Relaxed structures from a DFT study of F on O's site next to S on O's site in Ga2O3 (C2/m); on the O site with 3 Ga at 1.84 to 1.94 Å

They can include metastable forms, forms that only their symmetry keeps from distorting, and reference structures, such as a clean host or a free molecule. Many lattices were held, and may come from another functional. Learned potentials proposed many of the starting structures, and made any amorphous part.

A supercell with the defect (1 F, 68 Ga, 100 O and 1 S atoms, charge +1), relaxed in r2SCAN:
170
Lattice="-3.3507 -4.5598 -11.2842 -1.3888 -12.1593 5.641 -10.8679 6.0797 -5.6454" pbc="T T T"
Ga -13.531 1.526 -15.263
O -13.053 -4.555 -13.494
O -13.072 -1.515 -13.492
O -13.063 1.515 -13.493
Ga -10.176 -3.045 -12.945
Ga -10.18 -0.007 -12.942
O -9.176 -4.572 -12.672
O -9.183 -1.526 -12.652
Ga -13.409 -6.075 -12.336
Ga -13.404 -3.037 -12.34
Ga -13.409 0.005 -12.331
O -11.514 -6.075 -11.651
O -5.365 -4.52 -11.717
O -11.526 -3.03 -11.656
O -11.524 -0.006 -11.647
O -7.386 -6.08 -11.025
O -13.573 -7.59 -10.935
O -13.577 -4.558 -10.94
O -7.435 -3.051 -10.937
O -13.589 -1.519 -10.941
Ga -5.489 -5.962 -10.406
Ga -11.708 -4.549 -10.252
Ga -5.538 -2.988 -10.261
Ga -11.681 -1.522 -10.257
Ga -11.694 1.516 -10.251
Ga -11.688 -10.642 -10.226
Ga -11.711 -7.611 -10.245
O -9.803 -7.64 -9.974
O -9.801 -4.523 -9.978
Ga -8.862 -6.08 -9.895
O -3.66 -6.089 -9.909
O -9.775 -1.522 -9.912
O -9.791 1.511 -9.905
Ga -8.769 -9.124 -9.59
Ga -8.765 -3.035 -9.614
Ga -8.782 -0.001 -9.622
O -5.813 -4.534 -9.15
O -12.046 -12.16 -9.07
O -12.05 -9.124 -9.076
O -12.02 -6.079 -9.092
O -12.049 -3.035 -9.088
O -5.913 -1.503 -9.081
O -12.056 -0.007 -9.098
O -12.045 3.037 -9.087
F -5.783 -7.677 -9.022
S -7.851 -6.116 -7.961
O -8.296 -12.179 -7.847
O -8.298 -9.17 -7.814
O -8.301 -2.998 -7.835
O -8.311 0.026 -7.849
Ga -5.441 -13.675 -7.31
Ga -5.466 -10.645 -7.314
Ga -11.579 -9.136 -7.306
Ga -11.557 -6.083 -7.317
Ga -5.492 -4.554 -7.328
Ga -11.563 -3.041 -7.319
Ga -5.442 -1.514 -7.306
Ga -11.551 -0.012 -7.342
Ga -11.558 3.039 -7.322
Ga -5.426 -7.594 -7.107
O -4.45 -12.152 -7.025
O -10.574 -10.648 -7.005
O -4.457 -9.125 -7.032
O -10.575 -7.614 -7.019
O -4.464 -6.066 -7.034
O -10.554 -4.562 -7.032
O -4.463 -3.047 -7.027
O -10.566 -1.524 -7.018
O -10.583 1.515 -7.007
O -10.579 4.561 -7.009
Ga -8.668 -13.689 -6.688
Ga -8.665 -10.684 -6.675
Ga -2.554 -3.044 -6.698
Ga -8.655 -1.482 -6.689
Ga -8.666 1.531 -6.678
Ga -8.713 -7.708 -6.567
Ga -8.682 -4.461 -6.587
O -6.775 -13.673 -6.004
O -6.777 -10.648 -5.984
O -12.913 -9.131 -6.004
O -12.894 -6.084 -6.02
O -6.773 -1.498 -5.997
O -6.777 1.529 -5.99
O -6.766 -7.662 -5.864
O -6.742 -4.501 -5.921
O -8.832 -12.166 -5.283
O -2.713 -4.564 -5.29
O -8.837 -3.013 -5.262
O -2.697 -1.522 -5.31
O -8.837 0.013 -5.288
O -8.838 3.04 -5.277
O -8.845 -9.149 -5.237
O -8.828 -6.08 -5.242
Ga -6.938 -12.148 -4.594
Ga -13.071 -7.61 -4.625
Ga -6.917 -3.026 -4.579
Ga -6.937 0.013 -4.605
Ga -6.946 3.043 -4.583
Ga -6.938 -9.129 -4.521
Ga -6.956 -6.071 -4.517
O -5.021 -15.185 -4.3
O -5.033 -12.155 -4.273
O -5.023 -9.121 -4.252
O -11.167 -7.604 -4.276
O -5.035 -6.085 -4.253
O -11.159 -4.561 -4.283
O -11.171 -1.518 -4.276
O -5.03 0.007 -4.272
O -11.173 1.517 -4.269
O -5.018 -3.028 -4.246
Ga -4.035 -13.671 -3.982
Ga -4.034 -10.642 -3.978
Ga -4.027 -7.602 -3.96
Ga -10.178 -6.083 -3.958
Ga -4.04 -4.559 -3.98
Ga -10.181 -3.037 -3.963
Ga -4.021 -1.507 -4.004
Ga -10.166 -0.005 -3.982
Ga -10.17 3.036 -3.981
Ga -10.197 -9.13 -3.947
O -7.31 -1.507 -3.453
O -7.3 -10.648 -3.413
O -7.313 -7.598 -3.375
O -7.301 -4.539 -3.399
O -7.302 1.52 -3.434
O -3.564 -13.687 -2.213
O -3.552 -10.645 -2.21
O -9.709 -9.111 -2.185
O -3.561 -7.605 -2.193
O -9.712 -6.082 -2.189
O -3.562 -4.566 -2.196
O -9.691 -3.033 -2.2
O -3.521 -1.52 -2.243
O -3.565 1.536 -2.23
Ga -6.849 -1.517 -1.689
Ga -6.822 -10.642 -1.64
Ga -6.821 -7.596 -1.613
Ga -6.826 -4.546 -1.629
O -5.824 -12.161 -1.37
O -5.823 -9.121 -1.362
O -11.948 -4.547 -1.393
O -5.824 -3.019 -1.37
O -5.827 -6.067 -1.343
Ga -3.915 -12.165 -1.061
Ga -3.911 -3.034 -1.087
Ga -3.911 0.017 -1.119
Ga -3.918 -9.132 -1.049
Ga -10.056 -7.593 -1.026
Ga -3.931 -6.093 -1.048
Ga -10.052 -4.557 -1.043
O -2.027 -9.124 -0.362
O -2.03 -6.101 -0.393
O -8.179 -4.57 -0.351
O -8.169 -7.597 -0.332
O -2.008 -3.037 -0.317
O -4.084 -10.64 0.342
O -4.086 -7.595 0.36
O -10.23 -6.085 0.365
O -4.056 -4.52 0.396
Ga -2.156 -4.659 0.929
Ga -2.197 -10.645 1.022
Ga -2.208 -7.629 1.05
O -6.426 -9.112 1.366
O -6.42 -6.076 1.381
Ga -5.425 -10.629 1.636
Ga -5.425 -7.598 1.666
O -2.555 -12.164 2.169
O -2.56 -9.135 2.2
O -2.551 -6.077 2.184
Ga -2.051 -12.146 3.921
